Relaxed crystal structures

Cr3(P2O7)2 (P-1), relaxed in r2SCAN+U:
{"group": "P-1", "cell": {"a": 4.727, "b": 7.893, "c": 12.695, "alpha": 89.66, "beta": 89.62, "gamma": 87.74}, "sites": [["Cr", "1a", 0, 0, 0], ["Cr", "1h", 0.5, 0.5, 0.5], ["Cr", "2i", 0.2126, 0.9898, 0.7633], ["Cr", "2i", 0.2663, 0.4911, 0.7306], ["P", "2i", 0.001, 0.7535, 0.5615], ["P", "2i", 0.2601, 0.2624, 0.1563], ["P", "2i", 0.2677, 0.7947, 0.349], ["P", "2i", 0.474, 0.2506, 0.9373], ["O", "2i", 0.0181, 0.7986, 0.2738], ["O", "2i", 0.0233, 0.876, 0.6502], ["O", "2i", 0.0899, 0.4, 0.2086], ["O", "2i", 0.0941, 0.0965, 0.1399], ["O", "2i", 0.1503, 0.8411, 0.464], ["O", "2i", 0.1795, 0.5877, 0.5838], ["O", "2i", 0.2257, 0.7962, 0.0329], ["O", "2i", 0.2962, 0.2915, 0.4655], ["O", "2i", 0.3117, 0.0872, 0.9083], ["O", "2i", 0.3134, 0.3249, 0.0384], ["O", "2i", 0.3951, 0.6112, 0.3624], ["O", "2i", 0.4416, 0.3824, 0.8543], ["O", "2i", 0.4558, 0.7801, 0.7925], ["O", "2i", 0.4881, 0.9193, 0.3224]]}

CrO2 (Pbcn), relaxed in r2SCAN:
{"group": "Pbcn", "cell": {"a": 4.272, "b": 5.36, "c": 4.87}, "sites": [["Cr", "4c", 0, 0.146, 0.25], ["O", "8d", 0.2656, 0.3824, 0.4169]]}

CrO2 (P-31m), relaxed in r2SCAN+U:
{"group": "P-31m", "cell": {"a": 4.833, "c": 4.158}, "sites": [["Cr", "1a", 0, 0, 0], ["Cr", "2d", "1/3", "2/3", 0.5], ["O", "6k", 0.3389, 0, 0.2528]]}

CrO2 (Pbcn), relaxed in r2SCAN+U:
{"group": "Pbcn", "cell": {"a": 4.293, "b": 5.369, "c": 9.792}, "sites": [["Cr", "4a", 0, 0, 0], ["Cr", "4c", 0, 0.296, 0.25], ["O", "8d", 0.2245, 0.2688, 0.0816], ["O", "8d", 0.7697, 0.0282, 0.1676]]}

CrO2 (Pbca), relaxed in r2SCAN+U:
{"group": "Pbca", "cell": {"a": 8.887, "b": 5.246, "c": 5.093}, "sites": [["Cr", "8c", 0.1292, 0.1115, 0.8738], ["O", "8c", 0.0112, 0.1476, 0.1824], ["O", "8c", 0.2314, 0.1087, 0.5326]]}
